Relaxed surfaces of NiGaCu2Zn (I4mm)

Miller indices refer to the conventional cell with roughly a = 2.9 Å, c = 14.5 Å. A slab's termination, or an adsorbate's site, needn't be the most stable one. Unless it was free, the lattice is the bulk crystal's, which may come from another functional.

A (105) slab (12 Cu, 6 Ga, 6 Ni and 6 Zn atoms), relaxed in r2SCAN with the first 10 atoms held:
30
Lattice="2.9621 0 0 -1.4811 10.1017 0 0 0 24.2679" pbc="T T F"
Ga 0 1.236 11.099
Cu 1.481 3.278 11.123
Cu 0 5.307 11.133
Zn 1.481 7.318 11.123
Ni 0 9.368 11.154
Cu 1.481 1.106 13.137
Cu 0 3.136 13.147
Zn 1.481 5.147 13.137
Ga 1.481 9.166 13.114
Ni 0 7.196 13.169
Ga 0 5.279 6.851
Zn 0 1.339 7.065
Cu 1.481 7.289 7.113
Ni 1.482 3.365 7.225
Cu 0 9.342 7.176
Ni 1.481 1.347 9.15
Ga 0.001 3.338 9.097
Cu 1.482 5.371 9.101
Cu 0 7.378 9.103
Zn 1.481 9.398 9.135
Zn 1.481 3.089 15.125
Ni 0 5.107 15.147
Cu 0 9.111 15.131
Cu 0 1.044 15.195
Ga 1.481 7.041 15.151
Ni 0 3.103 17.049
Cu 1.481 9.137 17.095
Cu 0 7.076 17.156
Zn 1.481 1.118 17.275
Ga 1.481 5.006 17.282
